Relaxed surfaces of Ga7AlP8 (F-43m)

Miller indices refer to the conventional cell with roughly a = 11.0 Å. A slab's termination, or an adsorbate's site, needn't be the most stable one. Unless it was free, the lattice is the bulk crystal's, which may come from another functional.

A (110) slab (3 Al, 21 Ga and 24 P atoms), relaxed in r2SCAN with the first 16 atoms held:
48
Lattice="7.7159 0 0 0 10.912 0 0 0 23.5859" pbc="T T F"
Al 3.858 0 10.828
P 1.929 4.092 10.828
P 5.787 4.092 10.828
Ga 0 5.457 10.828
Ga 3.858 5.456 10.828
P 1.929 9.548 10.828
P 5.787 9.548 10.828
Ga 0 10.911 10.828
P 0 1.364 12.757
P 3.858 1.364 12.757
Ga 1.93 2.728 12.758
Ga 5.786 2.728 12.758
P 0 6.82 12.757
P 3.858 6.82 12.757
Ga 1.928 8.184 12.756
Ga 5.788 8.184 12.756
P 1.934 3.961 6.784
P 5.782 3.961 6.784
P 1.928 9.416 6.789
P 5.788 9.416 6.789
Al 0 5.091 7.376
Ga 3.858 5.095 7.376
Ga 0 10.55 7.388
Ga 3.858 10.549 7.386
Ga 1.928 2.763 8.834
Ga 5.788 2.763 8.834
Ga 1.929 8.214 8.841
Ga 5.787 8.214 8.841
P 0 1.394 8.906
P 3.858 1.394 8.906
P 0 6.847 8.899
P 3.858 6.847 8.904
Ga 0 0.032 14.745
Ga 3.858 0.037 14.749
P 1.928 4.122 14.68
P 5.788 4.122 14.68
Ga 3.858 5.483 14.743
P 1.93 9.582 14.676
P 5.786 9.582 14.676
Al 0 5.493 14.758
Ga 1.931 2.364 16.198
Ga 5.785 2.364 16.198
Ga 1.933 7.825 16.189
Ga 5.783 7.825 16.189
P 0 1.232 16.795
P 3.858 1.232 16.804
P 0 6.706 16.791
P 3.858 6.691 16.793

A (110) slab (3 Al, 21 Ga and 24 P atoms), relaxed in r2SCAN:
48
Lattice="7.7159 0 0 0 10.912 0 0 0 25.5158" pbc="T T F"
P 0 6.739 6.788
P 3.858 6.729 6.776
Ga 1.934 7.782 7.387
Ga 5.782 7.782 7.387
P 1.924 4.026 8.677
P 5.792 4.026 8.677
Ga 3.858 5.346 8.788
Al 0 5.367 8.789
P 1.929 9.633 8.862
P 5.787 9.633 8.862
Ga 0 10.802 9.345
Ga 3.858 10.803 9.346
Ga 1.927 2.981 10.717
Ga 5.789 2.981 10.717
P 0 6.845 10.755
P 3.858 6.846 10.755
P 0 1.561 10.882
P 3.858 1.562 10.88
Ga 1.93 8.179 10.888
Ga 5.786 8.179 10.888
Ga 0 0.107 12.758
Al 3.858 0.117 12.758
P 1.931 4.198 12.758
P 5.785 4.198 12.758
Ga 0 5.565 12.758
Ga 3.858 5.57 12.758
P 1.931 9.642 12.758
P 5.785 9.642 12.758
P 0 1.561 14.634
P 3.858 1.562 14.635
Ga 1.93 8.179 14.628
Ga 5.786 8.179 14.628
Ga 1.927 2.981 14.799
Ga 5.789 2.981 14.799
P 0 6.845 14.761
P 3.858 6.846 14.76
Ga 0 10.802 16.17
Ga 3.858 10.803 16.169
Ga 3.858 5.346 16.727
Al 0 5.367 16.727
P 1.929 9.633 16.653
P 5.787 9.633 16.653
P 1.924 4.026 16.839
P 5.792 4.026 16.839
Ga 1.934 7.782 18.129
Ga 5.782 7.782 18.129
P 0 6.739 18.728
P 3.858 6.729 18.74

A (311) slab (4 Al, 28 Ga and 32 P atoms), relaxed in r2SCAN with the first 24 atoms held:
64
Lattice="7.7159 0 0 -3.858 12.7954 0 0 0 25.867" pbc="T T F"
Ga 1.928 4.07 10.671
Ga 5.788 4.07 10.671
Ga 0 10.468 10.673
Al 3.858 10.469 10.671
P 0 3.49 11.905
P 3.858 3.49 11.905
P -1.929 9.887 11.905
P 1.929 9.887 11.905
Ga 0 1.164 12.315
Ga 3.858 1.163 12.316
Ga -1.928 7.562 12.317
Ga 1.928 7.562 12.317
P 1.929 0.582 13.55
P 5.787 0.582 13.55
P 0 6.979 13.55
P 3.858 6.979 13.55
Al 0 4.653 13.961
Ga 3.858 4.652 13.963
Ga -1.928 11.05 13.961
Ga 1.928 11.05 13.961
P 1.929 4.071 15.195
P 5.787 4.071 15.195
P 0 10.469 15.195
P 3.858 10.469 15.195
P 4.674 5.891 6.837
P -1.116 12.27 6.845
P -0.774 5.852 6.863
P 1.15 12.252 6.869
Ga -0.132 3.842 7.758
Al 3.981 3.898 7.766
Ga 1.802 10.243 7.759
Ga -1.807 10.284 7.762
P 1.928 2.973 8.474
P 3.862 9.373 8.486
P 5.769 2.74 8.639
P -0.012 9.141 8.644
Ga 2.024 0.549 8.904
Ga 3.957 6.941 8.899
Ga 5.702 0.405 8.997
Ga -0.085 6.802 8.984
P 1.956 6.391 10.126
P -3.827 12.789 10.131
P 3.826 0.005 10.307
P 5.761 6.404 10.305
Ga 1.908 1.731 15.592
Ga 5.804 1.766 15.627
Ga -0.001 8.126 15.594
Ga 3.873 8.162 15.624
P -0.019 1.096 16.826
P 3.871 1.153 16.796
P -1.939 7.488 16.808
P 1.953 7.554 16.811
Ga 5.788 5.131 17.366
Ga 1.921 5.258 17.383
Ga 3.859 11.529 17.362
Al -0.014 11.646 17.373
Ga 0.691 2.669 18.402
Ga 3.157 2.695 18.409
Ga -1.245 9.059 18.394
Ga 1.22 9.085 18.421
P -0.021 4.801 18.673
P 3.876 4.824 18.675
P -1.953 11.185 18.662
P 1.939 11.21 18.653

A (331) slab (5 Al, 35 Ga and 40 P atoms), relaxed in r2SCAN with the first 32 atoms held:
80
Lattice="7.7159 0 0 3.858 16.8165 0 0 0 25.5191" pbc="T T F"
Ga 3.858 1.771 10.726
Ga 7.716 1.77 10.726
Ga 5.788 10.179 10.727
Ga 9.644 10.179 10.727
P 1.929 0.443 11.039
P 5.787 0.443 11.039
P 3.858 8.851 11.039
P 7.716 8.851 11.039
Ga 1.93 4.868 11.977
Ga 5.786 4.868 11.977
Al 3.858 13.276 11.978
Ga 7.716 13.275 11.978
P 3.858 3.54 12.291
P 7.716 3.54 12.291
P 5.787 11.949 12.291
P 9.645 11.949 12.291
Ga 3.858 7.966 13.229
Ga 7.716 7.967 13.229
Ga 5.786 16.374 13.23
Ga 9.646 16.374 13.23
P 1.929 6.638 13.542
P 5.787 6.638 13.542
P 3.858 15.046 13.542
P 7.716 15.046 13.542
Al 3.858 2.655 14.481
Ga 7.716 2.654 14.481
Ga 5.788 11.063 14.48
Ga 9.644 11.063 14.48
P 1.929 1.328 14.794
P 5.787 1.328 14.794
P 3.858 9.736 14.794
P 7.716 9.736 14.794
P 3.861 7.806 7.097
P 7.719 7.85 7.102
P 5.786 16.154 7.114
P 9.65 16.155 7.114
Al 3.86 0.535 7.424
Ga 7.718 0.531 7.41
Ga 5.771 9.066 7.45
Ga 9.668 9.066 7.451
Ga 7.72 12.649 7.868
P 3.861 2.671 8.401
P 7.719 2.66 8.406
P 5.879 11.136 8.473
P 9.561 11.136 8.474
Ga 1.928 3.917 8.591
Ga 5.795 3.916 8.591
Ga 3.862 12.195 8.642
Ga 3.86 7.165 9.387
Al 7.718 7.172 9.366
Ga 5.828 15.497 9.441
Ga 9.608 15.497 9.441
P 1.93 5.84 9.776
P 5.79 5.84 9.775
P 7.718 14.145 9.755
P 3.86 14.203 9.767
Ga 1.927 5.841 15.831
Ga 5.786 5.841 15.832
Ga 7.715 14.236 15.828
Ga 3.857 14.277 15.837
P 3.857 4.464 15.99
P 7.715 4.463 15.99
P 5.779 12.878 15.987
P 9.651 12.878 15.986
Ga 1.897 0.383 17.072
Ga 5.818 0.385 17.068
Ga 3.857 8.788 17.076
Al 7.715 8.813 17.066
P 1.922 7.489 17.416
P 5.792 7.489 17.417
P 7.716 15.897 17.407
P 3.856 15.849 17.506
Ga 3.856 3.06 17.86
Ga 7.715 3.067 17.865
Ga 5.781 11.48 17.858
Ga 9.648 11.481 17.858
P 1.926 2.119 18.713
P 5.787 2.119 18.711
P 3.856 10.537 18.703
P 7.715 10.553 18.698

A (331) slab (5 Al, 35 Ga and 40 P atoms), relaxed in r2SCAN with the first 32 atoms held:
80
Lattice="7.7159 0 0 3.858 16.8165 0 0 0 25.5191" pbc="T T F"
Ga 3.858 1.771 10.726
Ga 7.716 1.77 10.726
Ga 5.788 10.179 10.727
Ga 9.644 10.179 10.727
P 1.929 0.443 11.039
P 5.787 0.443 11.039
P 3.858 8.851 11.039
P 7.716 8.851 11.039
Ga 1.93 4.868 11.977
Ga 5.786 4.868 11.977
Al 3.858 13.276 11.978
Ga 7.716 13.275 11.978
P 3.858 3.54 12.291
P 7.716 3.54 12.291
P 5.787 11.949 12.291
P 9.645 11.949 12.291
Ga 3.858 7.966 13.229
Ga 7.716 7.967 13.229
Ga 5.786 16.374 13.23
Ga 9.646 16.374 13.23
P 1.929 6.638 13.542
P 5.787 6.638 13.542
P 3.858 15.046 13.542
P 7.716 15.046 13.542
Al 3.858 2.655 14.481
Ga 7.716 2.654 14.481
Ga 5.788 11.063 14.48
Ga 9.644 11.063 14.48
P 1.929 1.328 14.794
P 5.787 1.328 14.794
P 3.858 9.736 14.794
P 7.716 9.736 14.794
P 3.858 7.81 7.101
P 7.716 7.851 7.106
P 5.784 16.153 7.119
P 9.648 16.153 7.12
Al 3.858 0.53 7.432
Ga 7.716 0.525 7.415
Ga 5.768 9.073 7.464
Ga 9.664 9.074 7.464
Ga 7.716 12.691 7.768
P 3.858 2.671 8.404
P 7.716 2.659 8.411
P 5.891 11.139 8.487
P 9.542 11.14 8.487
Ga 1.924 3.915 8.601
Ga 5.792 3.915 8.602
Ga 3.858 12.173 8.648
Ga 3.858 7.165 9.385
Al 7.716 7.174 9.364
Ga 5.832 15.483 9.447
Ga 9.599 15.484 9.446
P 1.927 5.841 9.78
P 5.789 5.841 9.78
P 7.716 14.126 9.753
P 3.858 14.196 9.767
Ga 1.929 5.827 15.816
Ga 5.787 5.826 15.816
Ga 7.716 14.2 15.806
Ga 3.858 14.282 15.834
P 3.858 4.464 15.992
P 7.716 4.465 15.994
P 5.773 12.878 15.991
P 9.659 12.878 15.991
Ga 1.862 0.398 17.083
Ga 5.854 0.399 17.083
Ga 3.858 8.804 17.087
Al 7.716 8.834 17.074
P 7.716 15.972 17.268
P 1.923 7.519 17.363
P 5.794 7.52 17.362
P 3.858 15.856 17.512
Ga 3.858 3.059 17.865
Ga 7.716 3.076 17.877
Ga 5.783 11.486 17.865
Ga 9.649 11.486 17.865
P 1.927 2.136 18.722
P 5.79 2.136 18.722
P 3.858 10.55 18.714
P 7.716 10.567 18.71

A (100) slab (2 Al, 14 Ga and 16 P atoms), relaxed in r2SCAN:
32
Lattice="7.7159 0 0 0 7.7159 0 0 0 24.852" pbc="T T F"
Ga 1.924 1.934 8.044
Ga 5.792 5.782 8.044
P 4.093 1.928 8.235
P 7.469 1.928 8.236
P 0.247 5.788 8.236
P 3.623 5.788 8.235
Ga 0 0 9.686
Ga 3.858 0 9.692
Ga 0 3.858 9.688
Al 3.858 3.858 9.667
P 5.789 0.001 11.068
P 1.934 3.858 11.06
P 5.782 3.858 11.06
P 1.927 7.715 11.068
Ga 1.926 1.933 12.426
Ga 5.791 1.932 12.426
Ga 1.925 5.784 12.426
Ga 5.79 5.783 12.426
P 0 1.924 13.792
P 3.857 1.931 13.784
P 0 5.792 13.792
P 3.859 5.785 13.784
Al 0 0 15.185
Ga 3.858 0 15.16
Ga 0 3.858 15.164
Ga 3.858 3.858 15.166
P 1.93 0.235 16.617
P 1.93 3.611 16.616
P 5.786 4.105 16.616
P 5.786 7.481 16.617
Ga 5.792 1.934 16.808
Ga 1.924 5.782 16.808
